Relaxed structures from a DFT study of gaseous Rh(NO); name: nitrosylrhodium

They can include metastable forms and fragments. An ion may have rearranged or come apart. Learned potentials proposed many of the starting structures.

The neutral form of Rh(NO) (1 N, 1 O and 1 Rh atoms, singlet), relaxed in ωB97X-D3(BJ):
3
pbc="F F F"
Rh 0.906 1.114 0.343
N -0.18 -0.05 -0.226
O -0.726 -1.064 -0.118

The cation of Rh(NO) (1 N, 1 O and 1 Rh atoms, charge +1, doublet), relaxed in ωB97X-D3(BJ):
3
pbc="F F F"
Rh 0.919 1.188 0.299
N -0.127 -0.163 -0.04
O -0.792 -1.025 -0.259

The anion of Rh(NO) (1 N, 1 O and 1 Rh atoms, charge -1, doublet), relaxed in ωB97X-D3(BJ):
3
pbc="F F F"
Rh 0.903 1.082 0.363
N -0.221 0.001 -0.293
O -0.682 -1.082 -0.07
